Tetragonal Fr5CuO2Po from first principles

The starting structure is a guess, made by putting other elements into another crystal's structure, with its cell estimated from like compounds, by learned potentials and a fit to DFT's volumes.

Method
Structure relaxed by r2SCAN in our DFT code. Also run on that structure: the hybrid HSE06 (VASP). Relaxed separately: PBEsol (our DFT code).

Computing times, on virtual CPUs of a shared Intel Xeon server
Method | k-points | One run
r2SCAN (our DFT code) | 4×4×3 | 2.6 min on 1 CPU
r2SCAN (VASP) | 4×4×3 | not given
PBEsol (our DFT code) | 4×4×3 | 1.8 min on 1 CPU
r2SCAN+rVV10 (our DFT code) | 4×4×3 | 51 s on 2 CPUs
v2-sregTM (VASP) | 4×4×3 | not given
LC-ωPBE (VASP) | 2×2×2 | not given
HSE06 (VASP) | 2×2×2 | not given
One run is the wall time to compute the 9-atom cell from scratch, at fixed geometry with those k-points, plus any analysis of its bands, orbitals and charges, which differs between methods.

Spin-orbit coupling splits the 6p bands of Po by 2 eV or more, so the gaps, masses and densities of states of a method without it are rough.

Properties
Property | r2SCAN | HSE06 | PBEsol
Band gap (eV) | 0.39 | 1.30 | 0.14
Formation energy (eV/atom) | −1.081 | n/a | −0.938
Volume per atom (Å³) | 40.86 | n/a | 38.93
Bulk modulus (GPa) | n/a | n/a | 19
Harmonic-mean electron mass (m_e) | 0.366 | n/a | n/a

In r2SCAN the gap is nearly direct; the valence edge is mainly O p and Cu d. LC-ωPBE typically makes a semiconductor's gap 4.5 eV too wide. The hybrid LC-ωPBE in the program VASP disagrees on the band gap, giving 6.04 eV. The machine-learned potential PET-MAD-S 1.6+D3(BJ) has no result, as it shrinks the cell's volume by over 3%, and such a cell with this element isn't given.

Stability
At 0 K, r2SCAN finds no imaginary vibration at the zone centre.

Structure
The crystal is tetragonal (P4/mmm). Its primitive cell in extended XYZ format, in Å:
9
Lattice="4.3458 0 4.3458 4.3458 0 -4.3458 0 9.7368 0" pbc="T T T"
O 0 3.078 0
O 0 6.659 0
Cu 0 4.868 0
Po 4.346 0 0
Fr 0 0 0
Fr 2.173 2.716 -2.173
Fr 2.173 7.021 -2.173
Fr 2.173 2.716 2.173
Fr 2.173 7.021 2.173